Relaxed structures: Fm-3m Ag(111) on P-421c Pd4S(110)

12 cells of Ag(111) on 2 of Pd4S(110), with [10-1] along [001]; the film is strained by −3.0% and −3.2% in the plane and +2.6% along its normal. The learned potential PET-MAD placed the film on the substrate, for up to three pairs of terminations. DFT then relaxed up to 6 Å on each side of the interface, with the rest of the substrate held and the rest of the film rigid, and the same atoms of each slab alone.

The interface (Ag60Pd64S16), relaxed in r2SCAN+rVV10:
140
Lattice="5.5993 0 0 0 14.5257 0 0 0 38.4" pbc="T T F"
Pd 1.875 1.464 6.758
Pd 4.67 2.163 6.758
Pd 1.875 8.727 6.758
Pd 4.67 9.425 6.758
S 0.028 0.013 7.078
S 2.823 3.621 7.081
S 0.028 7.275 7.078
S 2.823 10.884 7.081
Pd 4.616 5.175 7.369
Pd 1.818 5.726 7.375
Pd 4.616 12.438 7.369
Pd 1.818 12.988 7.375
Pd 3.698 0.371 8.581
Pd 0.9 3.263 8.575
Pd 3.698 7.634 8.581
Pd 0.9 10.526 8.575
Pd 0.899 0.399 9.205
Pd 3.705 3.235 9.204
Pd 0.899 7.662 9.205
Pd 3.705 10.498 9.204
Pd 1.94 5.16 10.252
Pd 4.741 5.733 10.251
Pd 1.94 12.422 10.252
Pd 4.741 12.995 10.251
S 2.792 0.013 10.697
S 5.597 3.621 10.694
S 2.792 7.275 10.697
S 5.597 10.884 10.694
Pd 4.706 1.502 11.127
Pd 1.909 2.132 11.127
Pd 4.706 8.764 11.127
Pd 1.909 9.395 11.127
Pd 3.682 4.069 12.198
Pd 0.882 6.826 12.198
Pd 3.682 11.332 12.198
Pd 0.882 14.088 12.198
Pd 0.882 4.069 12.813
Pd 3.682 6.826 12.813
Pd 0.882 11.332 12.813
Pd 3.682 14.088 12.813
Pd 1.918 1.508 13.884
Pd 4.717 2.123 13.884
Pd 1.918 8.771 13.884
Pd 4.717 9.386 13.884
S 0 0 14.321
S 2.8 3.631 14.321
S 0 7.263 14.321
S 2.8 10.894 14.321
Pd 4.717 5.14 14.758
Pd 1.918 5.754 14.758
Pd 4.717 12.403 14.758
Pd 1.918 13.017 14.758
Pd 3.856 0.353 15.865
Pd 0.951 3.265 15.859
Pd 3.647 7.591 15.902
Pd 0.892 10.582 15.942
Pd 1.123 0.553 16.448
Pd 3.801 3.122 16.402
Pd 0.8 7.828 16.446
Pd 3.662 10.333 16.44
Pd 2.272 5.213 17.433
Pd 5.015 5.619 17.428
Pd 5.33 12.925 17.368
Pd 2.468 12.551 17.478
S 2.526 7.457 17.94
S 3.009 0.186 17.988
S 5.321 10.754 18.026
S 0.308 3.628 18.07
Pd 4.996 1.518 18.386
Pd 2.222 2.277 18.482
Pd 4.466 8.673 18.538
Pd 1.664 9.515 18.545
Pd 0.726 6.917 19.457
Pd 1.338 14.347 19.498
Pd 3.542 11.172 19.613
Pd 4.263 3.87 19.677
Pd 3.513 6.399 19.716
Pd 4.248 13.78 19.7
Pd 0.741 11.781 19.833
Pd 1.529 4.392 19.955
Ag 3.192 8.882 21.199
Ag 0.385 9.039 21.176
Ag 4.574 1.621 21.306
Ag 1.782 1.782 21.382
Ag 1.847 6.52 21.957
Ag 4.724 6.6 22.037
Ag 0.309 13.757 21.972
Ag 3.042 13.784 22.028
Ag 1.898 11.219 22.138
Ag 4.648 11.307 22.1
Ag 0.271 4.019 22.209
Ag 3.151 4.095 22.16
Ag 1.801 8.541 23.932
Ag 0.364 1.253 24.022
Ag 3.166 1.252 24.081
Ag 4.604 8.526 24.118
Ag 0.421 6.098 24.441
Ag 3.205 6.103 24.416
Ag 1.751 13.348 24.439
Ag 4.558 13.35 24.418
Ag 1.766 3.619 24.499
Ag 4.556 3.619 24.531
Ag 0.405 10.892 24.482
Ag 3.211 10.889 24.499
Ag 1.783 0.452 26.799
Ag 4.583 0.452 26.799
Ag 0.383 2.872 26.799
Ag 3.183 2.872 26.799
Ag 1.783 5.293 26.799
Ag 4.583 5.293 26.799
Ag 0.383 7.714 26.799
Ag 3.183 7.714 26.799
Ag 1.783 10.135 26.799
Ag 4.583 10.135 26.799
Ag 0.383 12.556 26.799
Ag 3.183 12.556 26.799
Ag 1.785 2.062 29.204
Ag 4.584 2.062 29.204
Ag 0.385 4.483 29.204
Ag 3.185 4.483 29.204
Ag 1.785 6.904 29.204
Ag 4.584 6.904 29.204
Ag 0.385 9.325 29.204
Ag 3.185 9.325 29.204
Ag 1.785 11.746 29.204
Ag 4.584 11.746 29.204
Ag 0.385 14.167 29.204
Ag 3.185 14.167 29.204
Ag 0.385 1.257 31.636
Ag 3.185 1.257 31.636
Ag 1.785 3.678 31.636
Ag 4.585 3.678 31.636
Ag 0.385 6.099 31.636
Ag 3.185 6.099 31.636
Ag 1.785 8.52 31.636
Ag 4.585 8.52 31.636
Ag 0.385 10.941 31.636
Ag 3.185 10.941 31.636
Ag 1.785 13.362 31.636
Ag 4.585 13.362 31.636

The strained slab of Fm-3m Ag(111) alone (Ag60), relaxed in r2SCAN+rVV10:
60
Lattice="5.5993 0 0 0 14.5257 0 0 0 23.04" pbc="T T F"
Ag 1.784 2.037 6.682
Ag 4.583 2.037 6.682
Ag 0.384 4.458 6.682
Ag 3.184 4.458 6.682
Ag 1.784 6.879 6.682
Ag 4.583 6.879 6.682
Ag 0.384 9.3 6.682
Ag 3.184 9.3 6.682
Ag 1.784 11.721 6.682
Ag 4.583 11.721 6.682
Ag 0.384 14.142 6.682
Ag 3.184 14.142 6.682
Ag 0.386 1.23 9.115
Ag 3.185 1.23 9.115
Ag 1.786 3.651 9.115
Ag 4.585 3.651 9.115
Ag 0.386 6.072 9.115
Ag 3.185 6.072 9.115
Ag 1.786 8.493 9.115
Ag 4.585 8.493 9.115
Ag 0.386 10.914 9.115
Ag 3.185 10.914 9.115
Ag 1.786 13.335 9.115
Ag 4.585 13.335 9.115
Ag 1.786 0.424 11.521
Ag 4.586 0.424 11.521
Ag 0.387 2.845 11.521
Ag 3.186 2.845 11.521
Ag 1.786 5.266 11.521
Ag 4.586 5.266 11.521
Ag 0.387 7.687 11.521
Ag 3.186 7.687 11.521
Ag 1.786 10.108 11.521
Ag 4.586 10.108 11.521
Ag 0.387 12.529 11.521
Ag 3.186 12.529 11.521
Ag 1.788 2.035 13.926
Ag 4.588 2.035 13.926
Ag 0.388 4.456 13.926
Ag 3.188 4.456 13.926
Ag 1.788 6.877 13.926
Ag 4.588 6.877 13.926
Ag 0.388 9.297 13.926
Ag 3.188 9.297 13.926
Ag 1.788 11.719 13.926
Ag 4.588 11.719 13.926
Ag 0.388 14.139 13.926
Ag 3.188 14.139 13.926
Ag 0.388 1.23 16.358
Ag 3.188 1.23 16.358
Ag 1.788 3.651 16.358
Ag 4.588 3.651 16.358
Ag 0.388 6.072 16.358
Ag 3.188 6.072 16.358
Ag 1.788 8.492 16.358
Ag 4.588 8.492 16.358
Ag 0.388 10.914 16.358
Ag 3.188 10.914 16.358
Ag 1.788 13.334 16.358
Ag 4.588 13.334 16.358

The interface (Ag60Pd64S16), relaxed in r2SCAN+rVV10:
140
Lattice="5.5993 0 0 0 14.5257 0 0 0 38.4" pbc="T T F"
Pd 3.903 0.835 6.724
Pd 1.112 2.796 6.715
Pd 3.903 8.098 6.724
Pd 1.112 10.058 6.715
Pd 1.028 0.218 7.089
Pd 3.834 3.418 7.077
Pd 1.028 7.481 7.089
Pd 3.834 10.681 7.077
Pd 1.924 5.017 8.062
Pd 4.72 5.873 8.065
Pd 1.924 12.279 8.062
Pd 4.72 13.136 8.065
S 5.597 3.783 8.438
S 2.792 7.109 8.447
S 5.597 11.046 8.438
S 2.792 14.372 8.447
Pd 5.264 1.641 9.077
Pd 2.468 1.995 9.075
Pd 5.264 8.904 9.077
Pd 2.468 9.258 9.075
Pd 3.774 4.197 10.088
Pd 0.98 6.699 10.083
Pd 3.774 11.46 10.088
Pd 0.98 13.962 10.083
Pd 0.968 3.928 10.589
Pd 3.774 6.967 10.592
Pd 0.968 11.191 10.589
Pd 3.774 14.23 10.592
Pd 1.918 1.508 11.725
Pd 4.717 2.123 11.725
Pd 1.918 8.771 11.725
Pd 4.717 9.386 11.725
S 0 0 12.162
S 2.8 3.631 12.162
S 0 7.263 12.162
S 2.8 10.894 12.162
Pd 4.717 5.14 12.599
Pd 1.918 5.754 12.599
Pd 4.717 12.403 12.599
Pd 1.918 13.017 12.599
Pd 3.682 0.437 13.671
Pd 0.882 3.194 13.671
Pd 3.682 7.7 13.671
Pd 0.882 10.457 13.671
Pd 0.882 0.437 14.285
Pd 3.682 3.194 14.285
Pd 0.882 7.7 14.285
Pd 3.682 10.457 14.285
Pd 1.932 5.133 15.329
Pd 4.733 5.758 15.331
Pd 1.892 12.394 15.335
Pd 4.693 13.023 15.334
S 0.008 3.63 15.773
S 2.812 7.257 15.776
S 5.577 10.896 15.756
S 2.776 14.518 15.755
Pd 4.72 1.538 16.269
Pd 1.926 2.088 16.285
Pd 4.729 8.796 16.287
Pd 1.923 9.346 16.27
Pd 3.728 4.055 17.25
Pd 3.678 11.306 17.241
Pd 0.876 14.102 17.247
Pd 0.935 6.829 17.254
Pd 0.908 4.036 17.912
Pd 3.714 6.84 17.914
Pd 0.829 11.27 17.901
Pd 3.623 14.132 17.898
Pd 4.594 2.115 19.25
S 2.799 3.656 19.309
S 0.009 7.213 19.316
Pd 1.822 8.745 19.274
Pd 4.615 9.352 19.329
S 2.748 10.892 19.283
S 5.545 14.501 19.289
Pd 1.786 1.52 19.359
Pd 4.709 5.044 19.804
Pd 1.911 5.822 19.811
Pd 4.52 12.339 19.773
Pd 1.723 13.057 19.786
Ag 3.626 0.423 21.375
Ag 0.835 10.314 21.444
Ag 2.258 2.933 21.894
Ag 5.047 2.915 21.874
Ag 2.244 7.839 21.902
Ag 5.051 7.815 21.902
Ag 3.684 10.245 21.914
Ag 0.887 0.517 21.983
Ag 0.757 5.332 22.185
Ag 3.557 5.407 22.197
Ag 2.385 12.628 22.298
Ag 5.185 12.636 22.293
Ag 3.657 2.192 24.303
Ag 2.28 9.474 24.285
Ag 5.108 9.469 24.286
Ag 0.856 2.211 24.351
Ag 0.877 7.06 24.421
Ag 3.677 7.08 24.434
Ag 5.06 14.343 24.438
Ag 2.242 4.6 24.492
Ag 5.033 4.601 24.492
Ag 0.913 11.859 24.54
Ag 3.712 11.852 24.546
Ag 2.276 14.341 24.455
Ag 2.277 1.433 26.844
Ag 5.077 1.433 26.844
Ag 0.877 3.854 26.844
Ag 3.677 3.854 26.844
Ag 2.277 6.275 26.844
Ag 5.077 6.275 26.844
Ag 0.877 8.696 26.844
Ag 3.677 8.696 26.844
Ag 2.277 11.117 26.844
Ag 5.077 11.117 26.844
Ag 0.877 13.538 26.844
Ag 3.677 13.538 26.844
Ag 0.879 0.623 29.249
Ag 3.679 0.623 29.249
Ag 2.279 3.044 29.249
Ag 5.078 3.044 29.249
Ag 0.879 5.465 29.249
Ag 3.679 5.465 29.249
Ag 2.279 7.886 29.249
Ag 5.078 7.886 29.249
Ag 0.879 10.307 29.249
Ag 3.679 10.307 29.249
Ag 2.279 12.728 29.249
Ag 5.078 12.728 29.249
Ag 0.879 2.239 31.681
Ag 3.679 2.239 31.681
Ag 2.279 4.66 31.681
Ag 5.079 4.66 31.681
Ag 0.879 7.081 31.681
Ag 3.679 7.081 31.681
Ag 2.279 9.502 31.681
Ag 5.079 9.502 31.681
Ag 0.879 11.923 31.681
Ag 3.679 11.923 31.681
Ag 2.279 14.344 31.681
Ag 5.079 14.344 31.681
